Relaxed surfaces of CrAsO4 (I41md)

Miller indices refer to the conventional cell with roughly a = 6.2 Å, c = 5.9 Å. A slab's termination, or an adsorbate's site, needn't be the most stable one. Unless it was free, the lattice is the bulk crystal's, which may come from another functional.

A (100) slab (16 As, 16 Cr and 64 O atoms), relaxed in r2SCAN+U:
96
Lattice="8.5755 0 0 -0.6142 8.557 0 0 0 26.0909" pbc="T T F"
O 4.311 0.029 6.98
O -0.284 4.308 6.98
O 6.16 2.01 7.151
O 1.565 6.288 7.151
As 5.191 0.967 8.099
As 0.596 5.246 8.099
O 1.91 0.354 8.169
O 0.217 1.931 8.164
O 3.743 2.328 8.248
Cr 7.284 3.222 8.204
O 2.053 3.901 8.245
O 5.891 4.632 8.169
O 4.198 6.209 8.164
O 7.723 6.607 8.248
Cr 2.689 7.501 8.204
O 6.034 8.179 8.245
Cr 0.014 0.013 8.391
Cr 3.995 4.291 8.391
As 1.956 2.102 8.517
As 5.937 6.381 8.517
O 4.359 0.073 9.444
O -0.236 4.351 9.444
O 6.269 2.125 9.551
O 1.674 6.403 9.551
O 0.089 0.096 10.278
O 1.937 2.083 10.28
O 4.069 4.375 10.278
O 5.918 6.361 10.28
As 6.261 2.122 11.311
As 1.666 6.4 11.311
Cr 4.336 0.049 11.406
O 4.484 1.972 11.448
Cr -0.259 4.328 11.406
O -0.111 6.25 11.448
O 6.239 0.337 11.451
O 8.121 2.338 11.484
Cr 3.023 3.252 11.5
O 6.344 3.992 11.483
O 1.644 4.616 11.451
O 3.526 6.617 11.484
Cr 7.004 7.531 11.5
O 1.749 8.27 11.483
As 0.964 1.036 11.564
As 4.945 5.314 11.564
O 0.06 0.065 12.708
O 1.934 2.078 12.658
O 4.041 4.344 12.708
O 5.915 6.356 12.658
O 4.348 0.065 13.382
O 6.222 2.078 13.433
O -0.247 4.344 13.382
O 1.627 6.356 13.433
As 5.252 1.036 14.526
As 0.657 5.314 14.526
O 1.951 0.337 14.64
O 0.196 1.972 14.643
O 3.833 2.338 14.607
Cr 7.311 3.252 14.591
O 2.056 3.992 14.608
O 5.932 4.616 14.64
O 4.177 6.25 14.643
O 7.814 6.617 14.607
Cr 2.716 7.531 14.591
O 6.037 8.27 14.608
Cr 0.048 0.049 14.685
Cr 4.029 4.328 14.685
As 1.973 2.122 14.78
As 5.954 6.4 14.78
O 4.376 0.096 15.813
O 6.225 2.083 15.811
O -0.218 4.375 15.813
O 1.63 6.361 15.811
O 1.981 2.125 16.54
O 5.962 6.403 16.54
O 0.071 0.073 16.647
O 4.051 4.351 16.647
As 6.244 2.102 17.574
As 1.649 6.381 17.574
Cr 4.302 0.013 17.7
Cr -0.293 4.291 17.7
O 8.031 2.328 17.843
O 6.341 3.901 17.846
O 3.436 6.607 17.843
O 1.746 8.179 17.846
O 6.198 0.354 17.922
O 4.505 1.931 17.927
Cr 2.997 3.222 17.887
O 1.603 4.632 17.922
O -0.09 6.209 17.927
Cr 6.977 7.501 17.887
As 0.903 0.967 17.992
As 4.883 5.246 17.992
O 1.872 2.01 18.939
O 5.852 6.288 18.939
O 0.023 0.029 19.111
O 4.004 4.308 19.111

A (110) slab (12 As, 12 Cr and 48 O atoms), relaxed in r2SCAN+U:
72
Lattice="5.3137 0 0 1.1104 9.7639 0 0 0 27.0711" pbc="T T F"
O 4.442 4.14 7.038
O 2.34 9.022 7.038
O 2.8 1.429 7.127
O 6.012 6.311 7.127
As 2.431 0.01 8.014
Cr 4.223 2.464 7.987
As 5.643 4.892 8.014
Cr 2.121 7.346 7.987
O 0.616 3.234 8.666
O 3.828 8.116 8.666
O 4.227 0.67 8.86
O 2.125 5.552 8.86
O 1.496 0.664 9.408
O 3.222 3.271 9.379
O 4.708 5.546 9.408
O 1.12 8.153 9.38
As 5.227 0.002 10.197
Cr 1.638 2.499 10.183
As 3.125 4.884 10.197
Cr 4.85 7.381 10.183
O 1.718 4.215 11.035
O 4.93 9.097 11.035
O 5.368 1.647 11.057
O 3.267 6.529 11.057
O 2.793 1.791 11.576
O 4.28 4.083 11.594
O 6.005 6.673 11.576
O 2.178 8.965 11.594
Cr 2.658 0.065 12.431
As 4.221 2.429 12.422
Cr 5.87 4.947 12.431
As 2.119 7.311 12.422
O 4.21 0.861 13.261
O 0.391 3.149 13.274
O 2.108 5.743 13.261
O 3.603 8.031 13.275
O 1.553 0.861 13.811
O 3.048 3.149 13.796
O 4.765 5.743 13.811
O 0.946 8.031 13.796
Cr 5.316 0.064 14.641
As 1.563 2.43 14.648
Cr 3.214 4.946 14.641
As 4.776 7.312 14.648
O 5.452 1.792 15.496
O 1.622 4.084 15.477
O 3.35 6.674 15.496
O 4.834 8.966 15.477
O 2.713 1.649 16.013
O 4.374 4.216 16.035
O 5.925 6.531 16.013
O 2.272 9.098 16.035
As 2.57 0.004 16.873
Cr 4.294 2.503 16.888
As 5.783 4.886 16.873
Cr 2.193 7.385 16.888
O 4.154 0.666 17.662
O 0.565 3.273 17.691
O 2.052 5.547 17.662
O 3.777 8.155 17.691
O 1.57 0.672 18.211
O 4.783 5.554 18.211
O 3.273 3.236 18.407
O 1.172 8.118 18.407
As 5.087 0.012 19.057
Cr 1.565 2.466 19.083
As 2.985 4.894 19.057
Cr 4.777 7.348 19.083
O 5.457 1.431 19.944
O 3.356 6.312 19.944
O 1.782 4.143 20.033
O 4.995 9.025 20.033

A (310) slab (24 As, 24 Cr and 96 O atoms), relaxed in r2SCAN+U with the first 64 atoms held:
144
Lattice="10.349 0 0 -3.3043 11.2109 0 0 0 26.7125" pbc="T T F"
O 7.003 2.157 11.113
O 6.231 4.781 11.11
O 5.351 7.762 11.113
O 4.579 10.386 11.11
Cr 3.821 1.079 11.253
As 2.969 3.978 11.254
Cr 2.169 6.685 11.253
As 1.317 9.583 11.254
O 0.564 0.262 11.394
O -0.209 2.885 11.397
O -1.088 5.867 11.394
O -1.861 8.491 11.397
O 4.458 2.932 11.631
O 3.688 5.554 11.632
O 2.806 8.538 11.631
O 2.036 11.16 11.632
Cr 7.094 0.518 12.247
As 6.238 3.416 12.246
Cr 5.442 6.123 12.247
As 4.586 9.022 12.246
O 8.875 0.99 12.86
O 7.997 3.973 12.861
O 7.222 6.595 12.86
O 6.345 9.578 12.861
O 3.248 0.857 13.095
O 2.368 3.838 13.098
O 1.596 6.462 13.095
O 0.716 9.444 13.098
As -0.014 0.054 13.239
Cr -0.814 2.761 13.238
As -1.666 5.659 13.239
Cr -2.466 8.366 13.238
O 6.278 1.943 13.379
O 5.505 4.567 13.382
O 4.626 7.549 13.379
O 3.853 10.172 13.382
O 0.705 1.63 13.617
O -0.177 4.614 13.617
O -0.947 7.236 13.617
O -1.829 10.219 13.617
Cr 2.459 2.199 14.232
As 1.603 5.098 14.231
Cr 0.807 7.805 14.232
As -0.049 10.703 14.231
O 5.014 0.049 14.846
O 4.24 2.671 14.845
O 3.362 5.654 14.846
O 2.587 8.276 14.845
O 8.963 2.538 15.08
O 8.082 5.52 15.083
O 7.31 8.144 15.08
O 6.43 11.125 15.083
As 5.7 1.735 15.224
Cr 4.9 4.442 15.223
As 4.048 7.341 15.224
Cr 3.248 10.048 15.223
O 2.522 0.643 15.367
O 1.643 3.625 15.364
O 0.87 6.248 15.367
O -0.009 9.23 15.364
O 7.189 0.69 15.602
O 6.419 3.312 15.602
O 5.537 6.295 15.602
O 4.767 8.917 15.602
O 4.83 1.325 7.077
O 3.178 6.931 7.077
O 4 4.386 7.184
O 2.348 9.992 7.184
As 5.206 0.083 8.221
Cr 4.311 2.776 8.239
As 3.554 5.689 8.221
Cr 2.659 8.381 8.239
O 6.159 3.211 8.715
O 4.507 8.816 8.715
O 6.866 0.62 8.785
O 5.214 6.225 8.785
O 0.566 3.116 9.1
O -1.086 8.721 9.1
O 1.253 0.548 9.165
O -0.399 6.154 9.165
Cr 6.726 5.028 9.296
Cr 5.074 10.633 9.296
O 4.335 1.174 9.38
As 7.538 2.29 9.418
O 8.285 3.886 9.446
O 2.683 6.779 9.38
As 5.886 7.895 9.418
O 6.633 9.491 9.446
O 8.963 1.275 9.487
O 3.533 4.15 9.486
O 7.31 6.88 9.487
O 1.881 9.755 9.486
As 0.677 1.801 10.215
Cr -0.248 4.476 10.195
As -0.976 7.406 10.215
Cr -1.9 10.082 10.195
O 1.503 4.919 10.907
O -0.149 10.524 10.907
O 2.31 2.3 10.952
O 0.658 7.905 10.952
As 8.937 1.172 16.189
Cr 8.151 3.869 16.216
As 7.285 6.777 16.189
Cr 6.499 9.474 16.216
O 0.302 1.707 16.819
O -1.35 7.312 16.819
O 5.155 1.563 16.961
O -0.425 4.328 16.966
O 3.503 7.168 16.961
O -2.077 9.934 16.966
As 1.113 3.438 17.067
O 4.321 4.218 17.073
As -0.539 9.044 17.067
O 2.669 9.823 17.073
Cr 1.897 0.563 17.169
Cr 0.245 6.168 17.169
O 7.343 5.323 17.32
O 5.691 10.929 17.32
O 8.206 2.313 17.358
O 6.554 7.919 17.358
O 2.361 2.382 17.657
O 1.689 4.986 17.71
O 0.709 7.988 17.657
O 0.037 10.591 17.71
Cr 3.557 5.601 18.27
Cr 1.905 11.206 18.27
As 4.471 2.953 18.392
As 2.819 8.559 18.392
O 6.145 3.449 18.853
O 4.493 9.054 18.853
O 7.016 0.454 19.023
O 5.364 6.059 19.023
As 6.953 5.211 19.111
As 5.301 10.816 19.111
O 4.378 1.467 19.243
Cr 7.738 2.296 19.198
O 2.726 7.073 19.243
Cr 6.086 7.901 19.198
O 3.611 4.045 19.394
O 1.959 9.651 19.394
O 8.22 4.16 19.645
O 6.567 9.766 19.645
O 9.202 1.131 19.681
O 7.55 6.736 19.681
